Relaxed structures: P-31m Ta2N(0001) on Fm-3m Na2Se(111)

3 cells of Ta2N(0001) on 4 of Na2Se(111), with [10-10] along [10-1]; the film is strained by +4.2% and +4.2% in the plane and −4.1% along its normal. The learned potential PET-MAD placed the film on the substrate, for up to three pairs of terminations. DFT then relaxed up to 6 Å on each side of the interface, with the rest of the substrate held and the rest of the film rigid, and the same atoms of each slab alone.

The interface (27 N, 40 Na, 20 Se and 54 Ta atoms), relaxed in r2SCAN+rVV10:
141
Lattice="9.5255 0 0 -4.7628 8.2494 0 0 0 46.08" pbc="T T F"
Na 2.386 1.377 7.037
Na 7.148 1.377 7.037
Na 0.004 5.501 7.037
Na 4.767 5.501 7.037
Se 0.006 2.751 7.909
Se 4.769 2.751 7.909
Se -2.375 6.876 7.909
Se 2.388 6.876 7.909
Na 0.01 0.006 8.931
Na 4.773 0.006 8.931
Na -2.372 4.131 8.931
Na 2.391 4.131 8.931
Na -0.005 2.747 10.857
Na 4.758 2.747 10.857
Na -2.387 6.872 10.857
Na 2.376 6.872 10.857
Se 0 0 11.832
Se 4.763 0 11.832
Se -2.381 4.125 11.832
Se 2.381 4.125 11.832
Na 2.381 1.375 12.804
Na 7.144 1.375 12.804
Na 0 5.5 12.804
Na 4.763 5.5 12.804
Na 0 0 14.749
Na 4.763 0 14.749
Na -2.381 4.125 14.749
Na 2.381 4.125 14.749
Se 2.381 1.375 15.721
Se 7.144 1.375 15.721
Se 0 5.5 15.721
Se 4.763 5.5 15.721
Na 0 2.75 16.693
Na 4.763 2.75 16.693
Na -2.381 6.875 16.693
Na 2.381 6.875 16.693
Na 2.381 1.375 18.638
Na 7.144 1.375 18.638
Na 0 5.5 18.638
Na 4.763 5.5 18.638
Se 0 2.75 19.61
Se 4.763 2.75 19.61
Se -2.381 6.875 19.61
Se 2.381 6.875 19.61
Na 2.381 4.123 20.389
Na 4.767 0.003 20.573
Na 9.523 0.001 20.568
Na 7.144 4.118 20.582
Na -2.379 6.866 22.572
Na 2.385 6.886 22.647
Na -0.002 2.721 22.679
Na 4.772 2.724 22.694
Se 7.153 4.095 23.4
Se 0.031 8.244 23.399
Se 4.74 8.237 23.392
Na 7.155 1.382 23.98
Na 2.374 1.272 24.147
Na -0.062 5.503 24.129
Na 4.836 5.501 24.145
Se 2.391 4.082 24.566
Ta 5.45 0.433 26.456
Ta 8.86 0.445 26.481
Ta 7.137 3.434 26.523
Ta 2.367 6.117 26.608
Ta 0.596 3.176 26.678
Ta 4.197 3.153 26.701
Ta 2.428 0.393 26.859
Ta -0.746 6.162 26.857
Ta 5.529 6.216 26.856
N 2.377 7.962 27.739
N 2.379 2.404 27.767
N -2.386 5.133 27.878
Ta 7.136 1.542 28.818
Ta 2.372 4.275 28.863
Ta 0.798 1.499 28.985
Ta 3.938 1.509 29.006
Ta -0.793 4.236 28.99
Ta 5.551 4.241 28.989
Ta 0.797 7.032 28.968
Ta 3.949 7.027 28.975
Ta -2.385 6.964 29.081
N -0.825 2.394 30.154
N 5.583 2.402 30.16
N 0.808 5.17 30.159
N 3.946 5.167 30.158
N -3.993 7.925 30.207
N -0.779 7.923 30.214
Ta 2.379 0.596 31.412
Ta 5.569 0.597 31.388
Ta 8.712 0.59 31.39
Ta 0.82 3.333 31.362
Ta 3.937 3.344 31.373
Ta 7.141 3.333 31.375
Ta -0.799 6.066 31.402
Ta 2.377 6.094 31.373
Ta 5.553 6.067 31.401
N 2.372 2.417 32.573
N -2.39 5.167 32.573
N 2.372 7.917 32.573
Ta 0.776 1.496 33.739
Ta 3.967 1.498 33.742
Ta 7.132 1.51 33.74
Ta -0.796 4.248 33.742
Ta 5.539 4.246 33.739
Ta 2.37 4.26 33.74
Ta -2.393 7.01 33.74
Ta 0.776 6.995 33.739
Ta 3.967 6.998 33.742
N -0.806 2.419 34.927
N 5.548 2.42 34.928
N 0.785 5.169 34.928
N 3.957 5.168 34.927
N -3.977 7.919 34.928
N -0.806 7.918 34.927
Ta 2.375 0.586 36.121
Ta 5.545 0.588 36.118
Ta 8.727 0.587 36.118
Ta 0.783 3.338 36.118
Ta 3.964 3.337 36.118
Ta 7.138 3.336 36.121
Ta -0.799 6.087 36.118
Ta 2.375 6.085 36.121
Ta 5.545 6.088 36.118
N 2.374 2.424 37.304
N -2.389 5.174 37.304
N 2.374 7.924 37.304
Ta 0.718 1.465 38.443
Ta 4.025 1.466 38.445
Ta 7.135 1.58 38.443
Ta -0.737 4.216 38.445
Ta 5.481 4.215 38.443
Ta 2.372 4.33 38.443
Ta 0.718 6.964 38.443
Ta 4.025 6.965 38.445
Ta -2.391 7.079 38.443
N -0.798 2.421 39.295
N 5.549 2.42 39.297
N 0.787 5.17 39.297
N 3.965 5.171 39.295
N -3.976 7.92 39.297
N -0.798 7.921 39.295

The strained slab of P-31m Ta2N(0001) alone (27 N and 54 Ta atoms), relaxed in r2SCAN+rVV10:
81
Lattice="9.5255 0 0 -4.7628 8.2494 0 0 0 25.6" pbc="T T F"
Ta 2.506 0.424 6.462
Ta 5.448 0.471 6.456
Ta 8.751 0.59 6.453
Ta 0.682 3.222 6.46
Ta 7.265 3.175 6.458
Ta 3.993 3.344 6.457
Ta 2.504 5.93 6.459
Ta 5.447 5.974 6.456
Ta -0.769 6.09 6.452
N 2.388 2.331 7.555
N -2.375 5.08 7.555
N 2.388 7.83 7.559
Ta 0.801 1.421 8.729
Ta 3.971 1.419 8.746
Ta 7.143 1.406 8.736
Ta -0.791 4.169 8.745
Ta 2.38 4.155 8.736
Ta 5.563 4.169 8.728
Ta -2.383 6.906 8.734
Ta 0.8 6.92 8.73
Ta 3.971 6.918 8.747
N -0.786 2.331 9.938
N 5.564 2.337 9.948
N 0.801 5.087 9.948
N 3.977 5.08 9.938
N -3.961 7.837 9.948
N -0.786 7.83 9.938
Ta 2.396 0.513 11.153
Ta 5.578 0.495 11.151
Ta 8.733 0.49 11.155
Ta 0.815 3.244 11.151
Ta 3.97 3.241 11.155
Ta 7.158 3.263 11.154
Ta -0.793 5.99 11.155
Ta 2.395 6.013 11.153
Ta 5.578 5.995 11.151
N 2.383 2.336 12.341
N -2.38 5.086 12.341
N 2.383 7.836 12.341
Ta 0.786 1.415 13.508
Ta 3.978 1.417 13.511
Ta 7.143 1.429 13.509
Ta -0.785 4.167 13.511
Ta 2.38 4.179 13.509
Ta 5.549 4.165 13.508
Ta -2.383 6.929 13.509
Ta 0.786 6.914 13.508
Ta 3.978 6.917 13.511
N -0.795 2.337 14.696
N 5.559 2.338 14.697
N 0.796 5.088 14.697
N 3.968 5.087 14.696
N -3.967 7.838 14.697
N -0.795 7.837 14.696
Ta 2.385 0.505 15.89
Ta 5.556 0.507 15.887
Ta 8.737 0.506 15.887
Ta 0.793 3.257 15.887
Ta 3.975 3.256 15.887
Ta 7.148 3.255 15.89
Ta -0.788 6.006 15.887
Ta 2.385 6.004 15.89
Ta 5.556 6.007 15.887
N 2.384 2.343 17.072
N -2.379 5.093 17.072
N 2.384 7.843 17.072
Ta 0.729 1.384 18.211
Ta 4.036 1.385 18.214
Ta 7.145 1.499 18.212
Ta -0.727 4.135 18.214
Ta 5.491 4.133 18.211
Ta 2.382 4.248 18.212
Ta 0.728 6.883 18.211
Ta 4.036 6.884 18.214
Ta -2.38 6.998 18.212
N -0.788 2.34 19.064
N 5.56 2.339 19.066
N 0.797 5.089 19.066
N 3.975 5.09 19.064
N -3.966 7.839 19.066
N -0.788 7.84 19.064

The interface (27 N, 40 Na, 20 Se and 54 Ta atoms), relaxed in r2SCAN+rVV10:
141
Lattice="9.5255 0 0 -4.7628 8.2494 0 0 0 46.08" pbc="T T F"
Na 2.386 1.377 6.651
Na 7.148 1.377 6.651
Na 0.004 5.501 6.651
Na 4.767 5.501 6.651
Se 0.006 2.751 7.523
Se 4.769 2.751 7.523
Se -2.375 6.876 7.523
Se 2.388 6.876 7.523
Na 0.01 0.006 8.545
Na 4.773 0.006 8.545
Na -2.372 4.131 8.545
Na 2.391 4.131 8.545
Na -0.005 2.747 10.471
Na 4.758 2.747 10.471
Na -2.387 6.872 10.471
Na 2.376 6.872 10.471
Se 0 0 11.446
Se 4.763 0 11.446
Se -2.381 4.125 11.446
Se 2.381 4.125 11.446
Na 2.381 1.375 12.418
Na 7.144 1.375 12.418
Na 0 5.5 12.418
Na 4.763 5.5 12.418
Na 0 0 14.363
Na 4.763 0 14.363
Na -2.381 4.125 14.363
Na 2.381 4.125 14.363
Se 2.381 1.375 15.335
Se 7.144 1.375 15.335
Se 0 5.5 15.335
Se 4.763 5.5 15.335
Na 0 2.75 16.307
Na 4.763 2.75 16.307
Na -2.381 6.875 16.307
Na 2.381 6.875 16.307
Na 2.381 1.375 18.251
Na 7.144 1.375 18.251
Na 0 5.5 18.251
Na 4.763 5.5 18.251
Se 0 2.75 19.224
Se 4.763 2.75 19.224
Se -2.381 6.875 19.224
Se 2.381 6.875 19.224
Na -2.382 4.125 19.909
Na 2.4 4.162 20.167
Na 0.024 8.213 20.167
Na 4.719 8.245 20.167
Na 2.379 6.866 22.058
Na 4.576 2.568 22.191
Na 0.242 2.666 22.188
Na -2.441 7.118 22.184
Se 9.453 0.045 22.99
Se 2.461 4.149 22.987
Se -0.015 8.15 22.989
Na 7.06 0.864 24.447
Na 2.378 1.367 24.408
Na 0.474 5.664 24.449
Na 4.373 5.804 24.442
Se 7.13 4.085 25.404
N 5.529 1.346 26.375
N 0.813 4.062 26.377
N -3.943 6.863 26.377
Ta 4.025 2.191 27.347
Ta 7.113 2.188 27.3
Ta 0.806 2.332 27.346
Ta 2.327 4.942 27.315
Ta -0.71 4.999 27.289
Ta 5.511 5.08 27.287
Ta 4.066 7.743 27.313
Ta 0.762 7.844 27.307
Ta -2.452 7.747 27.351
N 8.737 1.34 28.518
N 3.974 4.078 28.511
N -0.8 6.838 28.509
Ta 0.795 0.416 29.624
Ta 3.985 0.418 29.627
Ta 7.151 0.415 29.622
Ta -0.775 3.178 29.61
Ta 2.389 3.178 29.624
Ta 5.568 3.162 29.603
Ta -2.379 5.924 29.61
Ta 0.808 5.922 29.613
Ta 3.975 5.925 29.619
N 5.565 1.338 30.83
N 0.797 4.092 30.829
N 7.147 4.086 30.834
N 2.385 6.835 30.846
N 5.559 6.832 30.83
N 2.386 1.336 30.852
Ta 3.971 2.248 32.052
Ta 0.801 2.258 32.051
Ta 7.139 2.258 32.05
Ta -0.791 4.998 32.052
Ta 2.376 5.008 32.05
Ta 5.564 5.008 32.051
Ta 3.971 7.747 32.052
Ta -2.387 7.758 32.05
Ta 0.801 7.758 32.051
N 8.734 1.337 33.222
N 3.971 4.086 33.222
N -0.791 6.836 33.222
Ta 0.803 0.418 34.391
Ta 3.969 0.43 34.389
Ta 7.138 0.415 34.388
Ta -0.794 3.18 34.389
Ta 2.375 3.165 34.388
Ta 5.566 3.167 34.391
Ta -2.388 5.915 34.388
Ta 0.803 5.917 34.391
Ta 3.969 5.929 34.389
N 2.384 1.338 35.578
N 5.556 1.337 35.577
N 0.793 4.087 35.577
N 7.146 4.088 35.578
N 2.384 6.838 35.578
N 5.556 6.837 35.577
Ta 3.972 2.239 36.789
Ta 0.814 2.261 36.79
Ta 7.133 2.264 36.786
Ta -0.791 4.988 36.789
Ta 2.37 5.013 36.786
Ta 5.576 5.011 36.79
Ta 3.972 7.738 36.789
Ta -2.393 7.763 36.786
Ta 0.813 7.761 36.79
N 8.733 1.339 37.933
N 3.97 4.089 37.933
N -0.792 6.839 37.933
Ta 7.118 0.345 39.043
Ta 0.873 0.432 39.048
Ta 3.918 0.482 39.046
Ta 2.355 3.095 39.043
Ta -0.845 3.232 39.046
Ta 5.635 3.182 39.048
Ta -2.408 5.845 39.043
Ta 0.873 5.932 39.048
Ta 3.918 5.982 39.046
N 2.386 1.339 39.968
N 7.149 4.089 39.968
N 2.386 6.839 39.968

The strained slab of P-31m Ta2N(0001) alone (27 N and 54 Ta atoms), relaxed in r2SCAN+rVV10:
81
Lattice="9.5255 0 0 -4.7628 8.2494 0 0 0 26.88" pbc="T T F"
N 5.558 1.325 6.634
N 0.796 4.075 6.634
N 5.558 6.825 6.634
Ta 0.78 2.329 7.546
Ta 5.543 5.078 7.546
Ta 0.78 7.828 7.546
Ta 4.037 2.195 7.552
Ta 7.082 2.196 7.554
Ta -0.726 4.944 7.552
Ta 2.319 4.946 7.554
Ta -2.444 7.696 7.554
Ta 4.037 7.694 7.552
N 8.731 1.321 8.737
N 3.968 4.071 8.737
N -0.795 6.821 8.737
Ta 0.8 0.399 9.828
Ta 3.983 0.409 9.837
Ta 7.142 0.415 9.838
Ta 5.563 3.149 9.828
Ta -0.78 3.159 9.837
Ta 2.379 3.164 9.838
Ta -2.383 5.914 9.838
Ta 0.801 5.898 9.828
Ta 3.983 5.909 9.837
N 2.383 1.322 11.068
N 5.558 1.325 11.053
N 0.795 4.074 11.053
N 7.146 4.072 11.068
N 2.383 6.821 11.068
N 5.558 6.824 11.053
Ta 0.798 2.244 12.271
Ta 3.968 2.234 12.272
Ta 7.135 2.244 12.271
Ta -0.795 4.984 12.272
Ta 2.373 4.994 12.271
Ta 5.56 4.994 12.271
Ta -2.39 7.744 12.271
Ta 0.798 7.743 12.271
Ta 3.968 7.733 12.272
N 8.731 1.322 13.442
N 3.968 4.072 13.442
N -0.795 6.822 13.442
Ta 0.8 0.404 14.611
Ta 3.965 0.416 14.609
Ta 7.134 0.401 14.608
Ta -0.798 3.166 14.609
Ta 2.371 3.151 14.608
Ta 5.563 3.153 14.611
Ta -2.392 5.901 14.608
Ta 0.8 5.903 14.611
Ta 3.965 5.915 14.609
N 2.38 1.324 15.798
N 5.552 1.323 15.797
N 0.79 4.073 15.797
N 7.143 4.074 15.798
N 2.38 6.824 15.798
N 5.552 6.822 15.797
Ta 0.81 2.247 17.01
Ta 3.968 2.224 17.009
Ta 7.13 2.25 17.006
Ta -0.794 4.974 17.009
Ta 2.367 4.999 17.006
Ta 5.573 4.997 17.01
Ta -2.396 7.749 17.006
Ta 0.81 7.747 17.01
Ta 3.968 7.724 17.009
N 8.73 1.325 18.153
N 3.967 4.075 18.153
N -0.796 6.825 18.153
Ta 7.114 0.331 19.263
Ta 0.869 0.418 19.268
Ta 3.914 0.468 19.266
Ta 2.352 3.081 19.263
Ta -0.849 3.218 19.266
Ta 5.632 3.168 19.268
Ta -2.411 5.83 19.263
Ta 0.869 5.918 19.268
Ta 3.914 5.968 19.266
N 2.382 1.325 20.188
N 7.145 4.075 20.188
N 2.382 6.825 20.188

The interface (27 N, 40 Na, 20 Se and 54 Ta atoms), relaxed in r2SCAN+rVV10:
141
Lattice="9.5255 0 0 -4.7628 8.2494 0 0 0 46.08" pbc="T T F"
Na 2.386 1.377 6.873
Na 7.148 1.377 6.873
Na 0.004 5.501 6.873
Na 4.767 5.501 6.873
Se 0.006 2.751 7.745
Se 4.769 2.751 7.745
Se -2.375 6.876 7.745
Se 2.388 6.876 7.745
Na 0.01 0.006 8.767
Na 4.773 0.006 8.767
Na -2.372 4.131 8.767
Na 2.391 4.131 8.767
Na -0.005 2.747 10.693
Na 4.758 2.747 10.693
Na -2.387 6.872 10.693
Na 2.376 6.872 10.693
Se 0 0 11.668
Se 4.763 0 11.668
Se -2.381 4.125 11.668
Se 2.381 4.125 11.668
Na 2.381 1.375 12.64
Na 7.144 1.375 12.64
Na 0 5.5 12.64
Na 4.763 5.5 12.64
Na 0 0 14.585
Na 4.763 0 14.585
Na -2.381 4.125 14.585
Na 2.381 4.125 14.585
Se 2.381 1.375 15.557
Se 7.144 1.375 15.557
Se 0 5.5 15.557
Se 4.763 5.5 15.557
Na 0 2.75 16.529
Na 4.763 2.75 16.529
Na -2.381 6.875 16.529
Na 2.381 6.875 16.529
Na 2.381 1.375 18.474
Na 7.144 1.375 18.474
Na 0 5.5 18.474
Na 4.763 5.5 18.474
Se 0 2.75 19.446
Se 4.763 2.75 19.446
Se -2.381 6.875 19.446
Se 2.381 6.875 19.446
Na -2.381 4.125 20.149
Na 2.384 4.176 20.412
Na 0.047 8.224 20.413
Na 4.722 8.225 20.412
Na 0.238 2.624 22.383
Na 4.547 2.619 22.375
Na 2.395 6.877 22.368
Na -2.366 7.137 22.381
Se 2.399 4.147 23.246
Se 0.033 8.244 23.249
Se 4.76 8.241 23.244
Na 2.396 1.377 24.571
Na 7.169 1.152 24.654
Na 0.227 5.621 24.656
Na 4.592 5.617 24.653
Se -2.332 4.134 25.442
N 5.659 1.336 26.708
N 8.73 1.331 26.708
N 0.866 4.21 26.709
N 4.001 4.208 26.705
N -0.673 6.867 26.708
N 5.536 6.868 26.705
Ta -0.652 3.167 27.506
Ta 5.525 3.174 27.502
Ta -2.332 6.066 27.502
Ta 0.782 0.433 27.616
Ta 4.087 0.431 27.618
Ta 2.433 3.293 27.614
Ta 7.194 0.501 27.686
Ta 0.819 5.956 27.685
Ta 4.046 5.955 27.685
N -2.333 4.139 28.714
N 2.434 1.387 28.812
N 2.431 6.888 28.891
Ta 7.196 2.313 29.93
Ta -0.75 5.048 29.93
Ta 5.608 5.053 29.932
Ta 0.848 2.302 29.959
Ta 4.017 2.303 29.959
Ta 2.431 5.048 30.004
Ta -2.331 7.806 29.959
Ta 0.838 7.807 30.004
Ta 4.024 7.808 30.004
N -0.743 1.401 31.182
N 5.608 1.406 31.181
N 0.833 4.131 31.181
N 4.032 4.128 31.181
N -3.904 6.881 31.181
N -0.758 6.877 31.181
Ta 0.839 0.467 32.395
Ta 4.026 0.468 32.394
Ta 7.194 0.479 32.394
Ta -0.737 3.218 32.394
Ta 2.432 3.229 32.394
Ta 5.602 3.217 32.395
Ta -2.331 5.979 32.394
Ta 0.839 5.967 32.395
Ta 4.026 5.968 32.394
N 2.431 1.387 33.565
N -2.332 4.136 33.565
N 2.431 6.886 33.565
Ta 0.835 2.308 34.731
Ta 4.026 2.31 34.732
Ta 7.196 2.296 34.734
Ta 2.433 5.045 34.734
Ta -0.737 5.06 34.732
Ta 5.598 5.058 34.731
Ta -2.33 7.795 34.734
Ta 0.835 7.808 34.731
Ta 4.026 7.81 34.732
N -0.743 1.388 35.924
N 5.604 1.39 35.924
N 0.842 4.139 35.924
N 4.02 4.138 35.924
N -3.921 6.889 35.924
N -0.743 6.888 35.924
Ta 0.828 0.463 37.139
Ta 4.033 0.463 37.138
Ta 7.193 0.486 37.133
Ta -0.73 3.213 37.138
Ta 2.431 3.236 37.133
Ta 5.591 3.212 37.139
Ta -2.332 5.986 37.133
Ta 0.828 5.962 37.139
Ta 4.033 5.963 37.138
N 2.431 1.387 38.299
N -2.332 4.137 38.299
N 2.431 6.887 38.299
Ta 7.196 2.226 39.375
Ta 0.783 2.342 39.37
Ta 4.082 2.352 39.371
Ta 2.433 4.975 39.375
Ta -0.681 5.102 39.371
Ta 5.546 5.091 39.37
Ta -2.329 7.725 39.375
Ta 0.783 7.841 39.37
Ta 4.082 7.852 39.371

The strained slab of P-31m Ta2N(0001) alone (27 N and 54 Ta atoms), relaxed in r2SCAN+rVV10:
81
Lattice="9.5255 0 0 -4.7628 8.2494 0 0 0 25.6" pbc="T T F"
N -0.734 1.389 6.435
N 5.616 1.39 6.435
N 0.854 4.14 6.435
N 4.029 4.139 6.435
N -3.909 6.89 6.435
N -0.734 6.889 6.435
Ta 0.787 0.435 7.29
Ta 4.097 0.434 7.293
Ta 7.204 0.551 7.291
Ta -0.666 3.183 7.293
Ta 5.55 3.185 7.29
Ta 2.441 3.301 7.291
Ta 0.787 5.934 7.29
Ta 4.097 5.933 7.293
Ta -2.322 6.051 7.291
N 2.441 1.391 8.503
N -2.322 4.141 8.502
N 2.441 6.891 8.503
Ta 0.857 2.305 9.661
Ta 4.027 2.305 9.661
Ta 7.204 2.31 9.661
Ta -0.736 5.055 9.661
Ta 2.441 5.06 9.661
Ta 5.62 5.054 9.661
Ta -2.321 7.81 9.661
Ta 0.857 7.804 9.661
Ta 4.027 7.804 9.661
N -0.734 1.388 10.875
N 5.618 1.391 10.874
N 0.855 4.141 10.874
N 4.029 4.138 10.875
N -3.908 6.89 10.874
N -0.734 6.888 10.875
Ta 0.85 0.469 12.088
Ta 4.036 0.469 12.086
Ta 7.205 0.481 12.086
Ta -0.727 3.219 12.086
Ta 2.442 3.23 12.086
Ta 5.612 3.219 12.088
Ta -2.321 5.98 12.086
Ta 0.85 5.968 12.088
Ta 4.036 5.969 12.086
N 2.442 1.388 13.258
N -2.321 4.138 13.258
N 2.442 6.887 13.258
Ta 0.846 2.31 14.424
Ta 4.037 2.312 14.425
Ta 7.206 2.297 14.427
Ta 2.443 5.047 14.427
Ta -0.726 5.062 14.425
Ta 5.608 5.06 14.424
Ta -2.319 7.797 14.427
Ta 0.846 7.81 14.424
Ta 4.037 7.811 14.425
N -0.732 1.39 15.617
N 5.615 1.391 15.616
N 0.852 4.141 15.616
N 4.031 4.14 15.617
N -3.911 6.891 15.616
N -0.732 6.889 15.617
Ta 0.839 0.464 16.831
Ta 4.043 0.465 16.831
Ta 7.204 0.488 16.826
Ta -0.72 3.215 16.831
Ta 2.441 3.237 16.826
Ta 5.602 3.214 16.831
Ta -2.322 5.987 16.826
Ta 0.839 5.964 16.831
Ta 4.043 5.964 16.831
N 2.442 1.388 17.991
N -2.321 4.138 17.991
N 2.442 6.888 17.991
Ta 7.207 2.227 19.067
Ta 0.794 2.343 19.063
Ta 4.092 2.353 19.064
Ta 2.444 4.977 19.067
Ta -0.671 5.103 19.064
Ta 5.556 5.093 19.063
Ta -2.319 7.727 19.067
Ta 0.794 7.843 19.063
Ta 4.092 7.853 19.064
